Relaxed structures from a DFT study of Fe on Al's site in ScAl7N8 (Cm)

They can include metastable forms and reference structures, such as a clean host or a free molecule. Learned potentials proposed many of the starting structures, and made any amorphous part.

A periodic cell (Al27FeN32Sc4, charge -1, atomic moments summing to 3.7 μB), relaxed in r2SCAN:
64
Lattice="-5.0116 6.3218 5.4805 5.0116 6.3218 -5.4805 -5.0257 6.3218 -5.484" pbc="T T T"
Al 0.021 11.054 -8.205
N -0.641 9.483 -7.424
Al -2.53 9.487 -7.341
Fe -2.458 12.645 -7.307
N -0.377 12.645 -7.279
Al -2.529 15.803 -7.341
Al 0.027 6.323 -5.461
N 1.981 6.323 -5.471
Sc 4.99 6.323 -5.474
Al -4.995 9.488 -5.458
N -3.044 9.488 -5.472
Sc -0.008 9.489 -5.487
N 2.063 9.505 -5.5
Sc -5.002 12.645 -5.505
Al -4.994 15.801 -5.457
N -3.043 15.801 -5.473
N -2.97 12.644 -5.351
Al -2.481 7.892 -4.552
N -0.608 7.81 -4.521
Al 2.54 7.936 -4.545
N -5.609 8.001 -4.492
N -5.603 10.975 -4.497
Al -2.469 11.074 -4.517
N -0.582 11.152 -4.481
Al -2.47 14.215 -4.518
N -5.604 14.314 -4.497
N -5.609 17.288 -4.493
N 1.874 4.643 -2.81
Al 0.014 4.752 -2.756
Al 0.014 7.894 -2.755
N 1.875 8.003 -2.811
N -3.072 4.718 -2.744
Al -4.99 7.913 -2.724
N -3.071 7.928 -2.744
Al -4.989 11.044 -2.738
N -3.083 11.04 -2.705
Al 0.034 11.081 -2.727
Al -4.989 14.246 -2.738
N -3.084 14.249 -2.705
N -0.644 6.323 -1.962
N -5.652 9.484 -1.943
N -0.632 12.645 -1.936
Al -2.441 3.17 -1.83
N -0.534 3.154 -1.819
Al -2.536 6.323 -1.848
Al -2.44 9.476 -1.83
N -0.533 9.491 -1.819
Al -7.459 12.645 -1.825
N -5.541 12.645 -1.83
Al -2.517 12.645 -1.844
Al -4.972 6.323 0.036
N -3.015 6.323 0.027
Sc -5.02 9.478 -0.007
N -2.948 9.463 -0.02
N -7.986 12.645 -0.009
Al -2.458 4.734 0.945
Al -2.458 7.911 0.945
Al -2.472 11.032 0.936
Al -7.493 11.076 0.928
N -5.594 7.816 1
N -5.62 11.157 0.959
N -3.071 4.773 2.759
Al -4.978 7.886 2.753
N -3.071 7.873 2.759

A periodic cell (Al27FeN32Sc4, charge +1, atomic moments summing to 3.7 μB), relaxed in r2SCAN:
64
Lattice="-5.0116 6.3218 5.4805 5.0116 6.3218 -5.4805 -5.0257 6.3218 -5.484" pbc="T T T"
Al 0.007 10.997 -8.244
N -0.642 9.47 -7.419
Al -2.518 9.456 -7.317
Fe -2.446 12.645 -7.304
N -0.555 12.645 -7.294
Al 0.02 6.323 -5.457
N 1.974 6.323 -5.473
Al -4.998 9.49 -5.465
N -3.044 9.478 -5.466
Sc -0.004 9.475 -5.484
N 2.066 9.49 -5.489
Sc -5.015 12.645 -5.489
N -2.897 12.645 -5.472
Al -4.998 15.799 -5.465
N -3.044 15.811 -5.467
Al 2.548 7.917 -4.567
N -0.595 7.808 -4.489
Al -2.481 7.879 -4.542
N -5.614 8 -4.509
N -5.603 10.983 -4.503
Al -2.457 11.036 -4.519
N -0.589 11.146 -4.49
N -5.603 14.306 -4.503
Al -2.457 14.253 -4.519
N -5.614 17.29 -4.509
Al -5.004 7.97 -2.764
N -3.103 4.739 -2.724
N 1.945 4.723 -2.746
Al 0.013 4.76 -2.737
N -3.103 7.907 -2.724
Al 0.013 7.885 -2.737
N 1.945 7.923 -2.746
N -3.085 11.046 -2.728
Al -4.994 11.057 -2.737
Al 0.03 11.082 -2.729
Al -4.994 14.232 -2.737
N -3.085 14.243 -2.728
N -0.623 6.323 -1.932
N -5.653 9.497 -1.939
N -0.634 12.645 -1.943
Al -2.447 3.167 -1.827
N -0.524 3.169 -1.831
Al -2.509 6.323 -1.84
Al -7.529 9.511 -1.836
Al -2.447 9.479 -1.827
N -0.524 9.477 -1.831
Al -7.457 12.644 -1.833
N -5.543 12.645 -1.824
Al -2.516 12.645 -1.849
N -3.049 6.323 0.004
Sc -5.016 9.493 -0.003
N -2.946 9.478 -0.008
N -7.968 12.645 -0.01
Al -4.987 6.323 0.08
Al -2.465 4.73 0.941
Al -2.465 7.916 0.941
Al -7.492 11.088 0.938
Al -2.464 11.051 0.913
N -5.6 7.821 0.99
N -5.607 11.159 0.992
N -3.076 4.763 2.75
Al -4.981 7.885 2.751
N -3.076 7.883 2.75
Sc -5.013 6.323 5.469

A periodic cell (Al27FeN32Sc4, charge +3, atomic moments summing to 1.8 μB), relaxed in r2SCAN:
64
Lattice="-5.0116 6.3218 5.4805 5.0116 6.3218 -5.4805 -5.0257 6.3218 -5.484" pbc="T T T"
Al 0.016 10.971 -8.263
N -0.644 9.469 -7.42
Al -2.498 9.422 -7.271
Fe -2.445 12.645 -7.32
N -0.641 12.644 -7.313
N -2.858 12.645 -5.617
Al 0.013 6.323 -5.465
Al -5.008 9.491 -5.463
N -3.055 9.47 -5.462
Sc 0.006 9.472 -5.486
N 2.073 9.473 -5.473
Al -5.008 15.799 -5.463
N -3.054 15.819 -5.462
Al 2.574 7.888 -4.616
N -0.578 7.809 -4.479
Al -2.474 7.875 -4.531
N -5.614 7.992 -4.512
N -5.599 10.99 -4.51
Al -2.443 10.985 -4.516
N -0.597 11.146 -4.499
N -5.599 14.299 -4.51
Al -2.443 14.304 -4.517
N -5.614 17.298 -4.511
Al -4.995 7.996 -2.782
N -3.109 4.735 -2.715
Al -0.057 4.775 -2.718
N 1.971 4.849 -2.664
N 1.971 7.797 -2.664
N -3.109 7.91 -2.714
Al -0.057 7.871 -2.718
Al -4.995 11.066 -2.745
N -3.084 11.053 -2.748
Al 0.026 11.081 -2.729
Al -4.995 14.224 -2.744
N -3.084 14.237 -2.748
N -0.664 6.323 -1.914
N -5.655 9.499 -1.94
Al -2.505 12.645 -1.865
N -0.625 12.644 -1.943
Al -2.448 3.159 -1.824
N -0.517 3.174 -1.832
Al -2.54 6.322 -1.827
Al -7.509 9.545 -1.791
Al -2.448 9.487 -1.825
N -0.517 9.471 -1.831
Al -7.449 12.644 -1.832
N -5.542 12.645 -1.829
N -3.061 6.323 0.013
Sc -0.006 6.322 -0.013
Sc -5.006 9.496 -0.005
N -2.939 9.494 0.007
Sc -10.01 12.645 -0.021
N -7.943 12.645 -0.006
N -3.046 12.645 -0.006
Al -4.98 6.323 0.102
Al -2.46 4.725 0.941
Al -2.46 7.921 0.941
Al -7.486 11.093 0.949
Al -2.438 11.08 0.865
N -5.608 7.821 0.982
N -5.59 11.158 1.001
N -3.079 4.744 2.747
N -3.079 7.901 2.747
Al -4.986 7.886 2.751

A periodic cell (Al27FeN32Sc4, charge -3, atomic moments summing to 2.3 μB), relaxed in r2SCAN:
64
Lattice="-5.0116 6.3218 5.4805 5.0116 6.3218 -5.4805 -5.0257 6.3218 -5.484" pbc="T T T"
Al -0.002 11.029 -8.22
N -0.624 9.46 -7.403
Al -2.509 9.472 -7.333
Fe -3.028 12.645 -7.336
N -0.142 12.644 -7.294
Sc -5.021 6.323 -5.474
N -2.95 6.323 -5.479
N 2.008 6.323 -5.481
Al -4.967 9.516 -5.474
N -3.017 9.48 -5.471
Sc 0.011 9.475 -5.462
N 2.079 9.523 -5.515
Al -4.967 15.773 -5.474
N -3.016 15.809 -5.472
Al 0.053 6.323 -5.438
N -2.939 12.644 -5.291
Al 2.563 7.952 -4.566
N -0.578 7.8 -4.497
Al -2.45 7.894 -4.531
N -5.592 8.012 -4.523
N -5.587 10.975 -4.492
Al -2.466 11.08 -4.518
N -0.574 11.138 -4.468
Al -2.466 14.208 -4.518
N -5.587 14.314 -4.493
N -5.592 17.278 -4.523
N 1.925 4.553 -2.864
N 1.925 8.093 -2.864
N -3.12 4.645 -2.788
N -3.12 8.001 -2.788
Al 0.055 4.88 -2.68
Al 0.055 7.765 -2.68
Al -5.013 7.938 -2.739
N -3.063 11.042 -2.691
Al -4.965 11.052 -2.748
Al 0.052 11.063 -2.722
Al -4.966 14.238 -2.748
N -3.063 14.247 -2.691
N -0.985 6.323 -1.989
Al -7.519 9.495 -1.852
N -5.635 9.508 -1.923
Al -2.492 12.645 -1.853
N -0.606 12.644 -1.934
Al -2.418 3.186 -1.843
N -0.517 3.163 -1.822
Al -2.831 6.323 -1.844
Al -2.417 9.459 -1.843
N -0.516 9.483 -1.822
Al -7.436 12.644 -1.816
N -5.521 12.645 -1.819
Sc 0.01 6.323 -0.165
Al -5.006 6.323 0.049
N -2.932 9.444 -0.035
Sc -5.001 9.492 0.018
N -3.059 6.323 0.107
Al -2.449 11.015 0.914
Al -7.461 11.073 0.949
Al -2.437 4.746 0.951
N -5.586 7.829 1.012
Al -2.437 7.899 0.951
N -5.59 11.167 0.983
N -3.054 4.784 2.774
Al -4.959 7.904 2.759
N -3.054 7.861 2.774

A periodic cell (Al27FeN32Sc4, charge -2, atomic moments summing to 2.9 μB), relaxed in r2SCAN:
64
Lattice="-5.0116 6.3218 5.4805 5.0116 6.3218 -5.4805 -5.0257 6.3218 -5.484" pbc="T T T"
Al -0.006 11.07 -8.198
N -0.638 9.479 -7.426
Al -2.524 9.491 -7.346
N -0.393 12.644 -7.279
Al -2.524 15.798 -7.346
Fe -2.743 12.644 -7.203
Sc -4.933 12.644 -5.573
Al 0.032 6.323 -5.462
N 1.988 6.323 -5.473
Sc 4.995 6.323 -5.477
Al -4.985 9.497 -5.459
N -3.034 9.488 -5.471
Sc 0.004 9.485 -5.491
N 2.073 9.515 -5.506
Al -4.985 15.793 -5.459
N -3.034 15.801 -5.472
N -2.928 12.645 -5.207
Al -2.479 7.892 -4.551
Al 2.549 7.942 -4.553
N -0.608 7.81 -4.528
N -5.602 8.002 -4.503
N -5.592 10.981 -4.507
Al -2.45 11.06 -4.487
N -0.562 11.136 -4.473
Al -2.45 14.229 -4.487
N -5.592 14.308 -4.508
N -5.602 17.287 -4.503
N 1.872 4.601 -2.85
N -3.09 4.71 -2.755
N -3.09 7.936 -2.754
N 1.872 8.045 -2.85
Al -4.982 11.044 -2.753
Al -4.982 14.246 -2.753
Al 0.026 4.765 -2.75
Al -5.018 7.897 -2.718
Al 0.027 7.881 -2.749
N -3.077 11.029 -2.681
Al 0.049 11.075 -2.725
N -3.077 14.26 -2.681
N -0.71 6.323 -2.014
Al -2.577 6.323 -1.853
N -5.649 9.488 -1.946
N -0.624 12.645 -1.94
Al -2.436 3.183 -1.83
N -0.53 3.156 -1.818
Al -2.435 9.462 -1.83
N -0.529 9.489 -1.818
Al -7.446 12.645 -1.827
N -5.53 12.645 -1.833
Al -2.51 12.645 -1.846
Al -5.009 6.323 0.023
N -3.031 6.323 0.03
Sc -5.008 9.482 -0.011
N -2.938 9.453 -0.026
N -7.982 12.645 -0.012
Al -2.444 4.746 0.939
Al -2.444 7.899 0.939
Al -2.463 11.025 0.928
Al -7.491 11.076 0.929
N -5.573 7.831 1.008
N -5.619 11.158 0.952
N -3.059 4.78 2.761
Al -4.963 7.893 2.756
N -3.06 7.866 2.761

A periodic cell (Al27FeN32Sc4, atomic moments summing to 4.6 μB), relaxed in r2SCAN:
64
Lattice="-5.0116 6.3218 5.4805 5.0116 6.3218 -5.4805 -5.0257 6.3218 -5.484" pbc="T T T"
Al 0.028 11.036 -8.223
N -0.639 9.483 -7.424
Al -2.522 9.468 -7.326
Fe -2.459 12.644 -7.311
N -0.464 12.645 -7.304
Al 0.026 6.323 -5.459
N 1.98 6.323 -5.466
Sc 5.004 6.323 -5.482
Al -4.996 9.486 -5.46
N -3.043 9.485 -5.47
Sc -0.009 9.486 -5.487
N 2.062 9.493 -5.491
Al -4.995 15.803 -5.46
N -3.042 15.805 -5.469
N -2.965 12.645 -5.423
Al 2.547 7.925 -4.552
N -0.595 7.811 -4.505
Al -2.475 7.889 -4.547
N -5.61 7.998 -4.497
N -5.607 10.973 -4.497
Al -2.47 11.064 -4.523
N -0.59 11.155 -4.491
Al -2.47 14.225 -4.523
N -5.607 14.316 -4.497
N -5.609 17.29 -4.498
N 1.909 4.696 -2.762
N 1.91 7.95 -2.762
N -3.076 4.725 -2.734
Al 0.01 4.753 -2.745
Al -4.983 7.932 -2.742
N -3.076 7.921 -2.734
Al 0.01 7.892 -2.744
Al -4.992 11.048 -2.737
N -3.084 11.047 -2.717
Al 0.029 11.084 -2.733
Al -4.992 14.242 -2.737
N -3.085 14.243 -2.717
N -0.633 6.322 -1.95
N -5.651 9.485 -1.943
N -0.632 12.645 -1.938
Al -2.441 3.164 -1.828
N -0.528 3.158 -1.824
Al -2.52 6.323 -1.845
Al -7.533 9.499 -1.845
Al -2.441 9.482 -1.828
N -0.527 9.488 -1.824
Al -7.458 12.644 -1.828
N -5.542 12.644 -1.828
Al -2.515 12.645 -1.844
Al -4.981 6.323 0.037
N -3.029 6.323 0.016
Sc -0.006 6.323 -0.009
Sc -5.02 9.481 -0.006
N -2.949 9.475 -0.01
N -7.973 12.645 -0.006
Al -2.463 4.731 0.942
Al -2.464 7.915 0.942
Al -2.465 11.042 0.929
Al -7.487 11.079 0.934
N -5.602 7.813 0.989
N -5.607 11.156 0.975
Al -4.983 7.884 2.748
N -3.075 4.766 2.754
N -3.075 7.879 2.754

A periodic cell (Al27FeN32Sc4, charge +2, atomic moments summing to 0.9 μB), relaxed in r2SCAN:
64
Lattice="-5.0116 6.3218 5.4805 5.0116 6.3218 -5.4805 -5.0257 6.3218 -5.484" pbc="T T T"
Al 0.017 10.998 -8.246
N -0.639 9.474 -7.426
Al -2.5 9.448 -7.292
Fe -2.439 12.646 -7.316
N -0.605 12.646 -7.308
N -2.86 12.646 -5.588
Al 0.023 6.324 -5.464
N 1.978 6.324 -5.484
Al -4.999 9.487 -5.466
N -3.045 9.474 -5.469
Sc 0.008 9.473 -5.488
N 2.077 9.475 -5.478
Al -4.999 15.804 -5.465
N -3.044 15.817 -5.469
Al 2.573 7.895 -4.59
N -0.577 7.81 -4.484
Al -2.47 7.878 -4.537
N -5.605 7.994 -4.508
N -5.595 10.989 -4.513
Al -2.444 11.008 -4.532
N -0.59 11.148 -4.501
N -5.595 14.302 -4.513
Al -2.443 14.283 -4.531
N -5.605 17.297 -4.508
Al -4.995 7.972 -2.766
N -3.08 11.055 -2.751
N -3.08 14.237 -2.75
N -3.099 4.737 -2.721
Al -0.025 4.773 -2.723
N 1.957 4.835 -2.693
N 1.956 7.813 -2.692
N -3.1 7.911 -2.72
Al -0.026 7.874 -2.724
Al -4.991 11.061 -2.746
Al 0.032 11.082 -2.736
Al -4.992 14.231 -2.746
N -0.652 6.324 -1.921
N -5.65 9.496 -1.945
Al -2.504 12.646 -1.863
N -0.622 12.645 -1.949
Al -2.441 3.161 -1.83
N -0.516 3.17 -1.834
Al -2.528 6.324 -1.832
Al -7.511 9.522 -1.811
Al -2.44 9.486 -1.831
N -0.515 9.478 -1.834
Al -7.447 12.646 -1.835
N -5.537 12.646 -1.831
N -3.058 6.324 0.009
Sc 0.012 6.324 -0.018
Sc -5.003 9.496 -0.007
N -2.934 9.494 0.002
Sc -10.016 12.646 -0.022
N -7.948 12.646 -0.01
Al -4.983 6.324 0.076
Al -2.457 4.729 0.935
Al -2.457 7.918 0.935
Al -7.481 11.091 0.943
Al -2.439 11.074 0.889
N -5.601 7.821 0.98
N -5.588 11.16 0.996
N -3.072 4.745 2.745
Al -4.98 7.888 2.745
N -3.072 7.902 2.745

A periodic cell (Al27FeN32Sc4, charge +2, atomic moments summing to 2.8 μB), relaxed in r2SCAN:
64
Lattice="-5.0116 6.3218 5.4805 5.0116 6.3218 -5.4805 -5.0257 6.3218 -5.484" pbc="T T T"
Al 0.011 10.992 -8.253
N -0.645 9.477 -7.422
Al -2.506 9.455 -7.289
Fe -2.46 12.645 -7.295
N -0.605 12.645 -7.285
Al 0.015 6.323 -5.467
Al -5.002 9.495 -5.463
N -3.049 9.483 -5.463
Sc 0.001 9.477 -5.486
N 2.071 9.481 -5.481
Sc -5.018 12.645 -5.485
N -2.869 12.644 -5.509
Al -5.001 15.795 -5.463
N -3.048 15.806 -5.463
Al 2.563 7.898 -4.603
N -0.59 7.808 -4.49
Al -2.479 7.877 -4.542
N -5.611 7.995 -4.513
N -5.603 10.987 -4.503
Al -2.449 11.019 -4.506
N -0.59 11.143 -4.488
N -5.603 14.303 -4.503
Al -2.449 14.27 -4.506
N -5.611 17.294 -4.513
Al -5 7.975 -2.773
N -3.106 4.743 -2.723
Al -0.028 4.777 -2.735
N 1.953 4.819 -2.737
N 1.953 7.827 -2.737
N -3.106 7.903 -2.723
Al -0.027 7.869 -2.735
N -3.083 11.044 -2.728
Al -4.994 11.056 -2.739
Al 0.031 11.077 -2.728
Al -4.994 14.233 -2.739
N -3.083 14.245 -2.728
N -0.644 6.323 -1.918
N -5.656 9.49 -1.941
Al -2.51 12.645 -1.859
N -0.627 12.645 -1.947
Al -2.446 3.171 -1.826
N -0.515 3.178 -1.834
Al -2.525 6.323 -1.826
Al -7.517 9.513 -1.809
Al -2.446 9.475 -1.826
N -0.515 9.468 -1.833
Al -7.449 12.645 -1.832
N -5.541 12.645 -1.83
N -3.063 6.323 0.014
Sc -5.01 9.491 -0.005
N -2.941 9.486 0
N -7.96 12.645 -0.013
N -3.042 12.645 -0.008
Al -4.992 6.323 0.092
Al -2.463 4.729 0.939
Al -2.463 7.917 0.94
Al -7.49 11.09 0.938
Al -2.448 11.07 0.878
N -5.602 7.824 0.993
N -5.602 11.159 0.99
N -3.075 4.743 2.751
Al -4.981 7.89 2.752
N -3.075 7.902 2.751
Sc -4.999 6.323 5.462

A periodic cell (Al27FeN32Sc4, charge -1, atomic moments summing to 3.7 μB), relaxed in r2SCAN:
64
Lattice="-5.0116 6.3218 5.4805 5.0116 6.3218 -5.4805 -5.0257 6.3218 -5.484" pbc="T T T"
Al 0.019 11.039 -8.196
N -0.642 9.472 -7.418
Al -2.521 9.479 -7.325
Al -2.452 12.642 -7.31
N -0.54 12.642 -7.303
Al -2.52 15.805 -7.325
Sc -0.015 9.438 -5.472
Al -4.987 9.473 -5.456
N -3.046 9.485 -5.473
N 2.066 9.472 -5.477
Sc -5.024 12.642 -5.465
N -2.948 12.643 -5.481
Al -4.986 15.812 -5.456
N -3.046 15.8 -5.473
Al -2.504 7.878 -4.53
Al 2.567 7.909 -4.539
N -5.582 8.011 -4.47
N -5.612 10.955 -4.517
Al -2.461 11.067 -4.546
N -0.582 11.147 -4.512
Al -2.461 14.218 -4.545
N -5.612 14.33 -4.518
N -5.582 17.273 -4.47
N -0.656 7.871 -4.412
Al -4.996 11.04 -2.758
Al 0.034 11.074 -2.751
Al -4.997 14.244 -2.758
N -3.095 4.727 -2.698
Al 0.021 4.752 -2.713
N 1.935 4.754 -2.723
Al -4.992 7.924 -2.716
N -3.094 7.914 -2.699
Al 0.021 7.888 -2.713
N 1.936 7.886 -2.723
N -3.079 11.044 -2.737
N -3.079 14.24 -2.737
N -5.582 12.642 -1.972
N -0.606 12.642 -1.989
N -0.624 6.32 -1.907
N -5.653 9.49 -1.937
Al -2.487 12.642 -1.858
N -0.526 3.141 -1.807
Al -2.44 3.155 -1.821
Al -2.508 6.32 -1.832
Al -2.439 9.485 -1.821
N -0.525 9.499 -1.808
Al -7.472 12.642 -1.835
Al -4.985 6.32 0.022
N -3.033 6.32 0.022
Sc -5.025 9.525 0.01
N -2.945 9.489 0.003
N -8.019 12.642 -0.011
Fe -5.001 12.642 -0.023
N -2.807 12.642 -0.001
Sc -0.089 12.642 -0.011
Al -2.466 4.719 0.94
Al -2.465 7.921 0.94
Al -2.445 11.053 0.941
N -5.593 7.816 0.969
Al -7.516 11.084 0.952
N -5.669 11.091 1.068
N -3.079 4.742 2.746
Al -4.978 7.889 2.729
N -3.079 7.898 2.746

A periodic cell (Al27FeN32Sc4, charge +1, atomic moments summing to 3.7 μB), relaxed in r2SCAN:
64
Lattice="-5.0116 6.3218 5.4805 5.0116 6.3218 -5.4805 -5.0257 6.3218 -5.484" pbc="T T T"
Al 0.02 11.048 -8.212
N -0.628 9.48 -7.416
Al -2.513 9.472 -7.326
Al -2.436 12.642 -7.304
N -0.526 12.64 -7.308
Fe 0.028 6.325 -5.458
N 1.988 6.358 -5.476
Al -4.984 9.478 -5.464
N -3.015 9.465 -5.463
Sc -0.014 9.468 -5.487
N 2.051 9.485 -5.483
Sc -5.029 12.641 -5.459
N -2.954 12.639 -5.485
Al -4.994 15.807 -5.46
N -3.035 15.808 -5.469
Al -2.521 7.858 -4.532
Al 2.562 7.946 -4.524
N -5.601 7.997 -4.497
N -5.609 10.953 -4.503
Al -2.464 11.073 -4.545
N -0.58 11.144 -4.505
Al -2.469 14.208 -4.548
N -5.615 14.327 -4.498
N -5.615 17.295 -4.497
N -0.583 7.747 -4.446
Al -4.976 11.016 -2.758
Al -4.977 14.255 -2.751
N -3.084 4.729 -2.719
Al 0.04 4.777 -2.693
N 1.94 4.752 -2.724
Al -4.987 7.908 -2.734
N -3.076 7.909 -2.721
Al 0.056 7.872 -2.672
N 1.95 7.891 -2.719
N -3.075 11.045 -2.734
Al 0.03 11.078 -2.742
N -3.077 14.242 -2.737
N -0.637 12.643 -1.958
N -0.628 6.322 -1.913
N -5.639 9.472 -1.942
N -5.545 12.621 -1.862
Al -2.515 12.648 -1.876
Al -2.443 3.16 -1.826
N -0.521 3.161 -1.836
Al -2.514 6.319 -1.829
Al -7.524 9.487 -1.843
Al -2.445 9.482 -1.826
N -0.525 9.479 -1.83
Al -7.48 12.632 -1.834
Al -4.98 6.321 0.02
N -3.032 6.323 0.019
Sc -5.042 9.501 -0.009
N -2.97 9.493 -0.002
N -7.994 12.638 -0.013
Sc -0.031 12.647 -0.016
Al -2.469 4.73 0.939
Al -2.473 7.918 0.939
Al -7.547 11.084 0.946
N -5.595 7.818 0.974
Al -2.464 11.037 0.954
N -5.646 11.206 1.012
Al -4.981 7.883 2.735
N -3.075 4.748 2.753
N -3.069 7.883 2.756

A periodic cell (Al27FeN32Sc4, charge +3, atomic moments summing to 1.9 μB), relaxed in r2SCAN:
64
Lattice="-5.0116 6.3218 5.4805 5.0116 6.3218 -5.4805 -5.0257 6.3218 -5.484" pbc="T T T"
Al 0.021 11.061 -8.216
N -0.626 9.503 -7.408
Al -2.512 9.473 -7.32
Al -2.428 12.642 -7.299
N -0.52 12.642 -7.309
Fe 0.037 6.321 -5.472
N 1.858 6.32 -5.464
Al -4.99 9.485 -5.462
N -3.013 9.467 -5.462
Sc -0.023 9.494 -5.488
N 2.042 9.492 -5.488
N -2.97 12.642 -5.489
Al -4.99 15.799 -5.461
N -3.013 15.817 -5.462
Al -2.466 11.082 -4.551
Al -2.466 14.202 -4.551
N -0.551 7.668 -4.528
Al -2.561 7.87 -4.544
N -5.624 7.989 -4.508
Al 2.55 7.989 -4.502
N -5.61 10.969 -4.48
N -0.58 11.15 -4.497
N -5.61 14.315 -4.48
N -5.623 17.295 -4.507
Al -4.956 10.969 -2.752
Al -4.957 14.316 -2.752
N -3.07 4.73 -2.741
N 1.946 4.749 -2.72
Al 0.072 4.771 -2.667
Al -4.991 7.901 -2.736
N -3.07 7.911 -2.74
Al 0.072 7.868 -2.666
N 1.946 7.892 -2.72
N -3.079 11.039 -2.733
Al 0.027 11.079 -2.736
N -3.079 14.245 -2.733
N -0.635 6.32 -1.96
N -5.637 9.46 -1.928
Al -2.522 12.642 -1.928
N -0.656 12.642 -1.931
Al -2.441 3.168 -1.831
N -0.519 3.173 -1.841
Al -2.525 6.32 -1.84
Al -7.523 9.49 -1.84
Al -2.44 9.472 -1.831
N -0.519 9.467 -1.841
Al -7.526 12.642 -1.818
N -5.512 12.642 -1.736
Al -4.971 6.32 0.02
N -3.021 6.32 0.011
Sc -0.021 6.32 0.004
Sc -5.034 9.468 -0.007
N -2.97 9.47 -0.008
N -7.987 12.642 -0.005
Sc -0.009 12.642 -0.009
Al -2.475 4.739 0.944
Al -2.475 7.901 0.944
Al -7.573 11.093 0.936
N -5.592 7.812 0.983
Al -2.462 10.973 0.978
N -5.562 11.295 0.952
Al -4.985 7.883 2.744
N -3.064 4.761 2.765
N -3.064 7.88 2.765

A periodic cell (Al27FeN32Sc4, charge -3, atomic moments summing to 2.4 μB), relaxed in r2SCAN:
64
Lattice="-5.0116 6.3218 5.4805 5.0116 6.3218 -5.4805 -5.0257 6.3218 -5.484" pbc="T T T"
Al 0.018 11.035 -8.184
N -0.672 9.485 -7.427
Al -2.538 9.476 -7.328
Al -2.454 12.643 -7.319
N -0.546 12.643 -7.309
Al -2.538 15.809 -7.321
Sc 0.015 9.312 -5.5
N -3.05 9.481 -5.482
N 2.108 9.485 -5.464
N -2.922 12.643 -5.485
N -3.062 15.802 -5.477
N 2.429 6.335 -5.412
Al -4.982 9.488 -5.437
Sc -4.999 12.64 -5.418
Al -4.993 15.8 -5.448
Al -2.422 11.049 -4.566
N -0.549 11.112 -4.557
Al -2.424 14.236 -4.56
Al -2.512 7.853 -4.532
Al 2.597 7.934 -4.517
N -5.596 10.961 -4.476
N -5.602 14.324 -4.493
N -0.693 7.838 -4.391
N -5.549 8.041 -4.443
N -5.561 17.247 -4.449
N -3.042 11.018 -2.779
Al 0.003 11.069 -2.776
N -3.063 14.258 -2.763
N -3.104 4.73 -2.673
Al -0.002 4.768 -2.719
N 1.919 4.755 -2.721
Al -4.987 7.93 -2.698
N -3.095 7.904 -2.679
Al 0.001 7.868 -2.726
N 1.922 7.886 -2.719
Al -4.972 11.062 -2.669
Al -4.99 14.239 -2.709
N -0.646 12.641 -2.033
N -5.711 12.662 -2.048
N -0.619 6.321 -1.856
N -5.688 9.473 -1.949
N -0.526 3.147 -1.792
Al -2.434 3.152 -1.813
Al -2.502 6.318 -1.811
Al -2.43 9.485 -1.82
N -0.521 9.493 -1.806
Al -7.55 12.647 -1.826
Al -2.587 12.634 -1.809
Fe -4.821 12.574 -0.287
Al -4.984 6.325 0.021
N -3.029 6.317 0.036
N -2.888 9.467 0.008
Sc -4.984 9.677 -0.029
N -8.095 12.642 -0.011
Sc -0.219 12.645 -0.019
N -5.565 7.852 0.929
Al -2.438 11.041 0.945
Al -2.453 4.722 0.958
Al -2.459 7.914 0.951
Al -7.537 11.104 0.953
N -5.724 11.126 1.11
N -3.114 4.734 2.744
Al -5.012 7.896 2.706
N -3.118 7.911 2.739

A periodic cell (Al27FeN32Sc4, charge -3, atomic moments summing to 3.4 μB), relaxed in r2SCAN:
64
Lattice="-5.0116 6.3218 5.4805 5.0116 6.3218 -5.4805 -5.0257 6.3218 -5.484" pbc="T T T"
Al 0.012 11.036 -8.152
N -0.656 9.471 -7.384
Al -2.526 9.474 -7.303
Al -2.451 12.64 -7.294
N -0.543 12.644 -7.272
Al -2.526 15.812 -7.328
N -2.996 6.342 -5.497
N -3.038 9.485 -5.458
N 2.093 9.457 -5.469
N -2.936 12.641 -5.463
N -3.003 15.797 -5.471
Al -4.96 15.934 -5.516
N 2.3 6.308 -5.432
Sc -0.001 9.378 -5.441
Al -4.977 9.453 -5.448
Sc -5.016 12.672 -5.43
N -5.603 14.394 -4.551
Al -2.488 7.858 -4.528
Al 2.622 7.9 -4.518
N -5.542 7.989 -4.474
N -5.605 10.949 -4.54
Al -2.431 11.061 -4.528
N -0.553 11.13 -4.478
Al -2.441 14.227 -4.542
N -0.656 7.829 -4.416
N -5.632 17.247 -4.368
Al -5.009 11.046 -2.76
Al -5.016 14.265 -2.774
N -3.099 14.263 -2.75
N -3.101 4.729 -2.684
Al 0.004 4.762 -2.707
N 1.914 4.751 -2.684
Al -4.992 7.909 -2.725
N -3.105 7.897 -2.692
Al 0.005 7.85 -2.735
N 1.935 7.878 -2.713
N -3.092 11.029 -2.745
Al 0.032 11.074 -2.641
N -5.648 12.657 -2.083
N -0.694 12.698 -2.064
N -5.669 9.479 -1.97
N -0.627 6.31 -1.869
N -0.53 3.15 -1.802
Al -2.44 3.15 -1.817
Al -2.507 6.32 -1.821
N -0.574 9.42 -1.844
Al -2.456 9.472 -1.819
Al -7.503 12.638 -1.837
Al -2.566 12.649 -1.833
Fe -4.811 12.615 -0.236
Sc -0.126 12.516 -0.092
N -3.028 6.325 0.03
N -2.963 9.499 0.008
Sc -5.047 9.615 -0.016
Al -4.983 6.318 0.056
Al -2.458 4.715 0.934
N -5.576 7.85 0.94
Al -2.457 7.945 0.935
Al -7.508 11.116 0.941
Al -2.451 11.041 0.988
N -5.679 11.119 1.098
N -3.071 4.733 2.721
Al -5.001 7.911 2.709
N -3.1 7.913 2.74
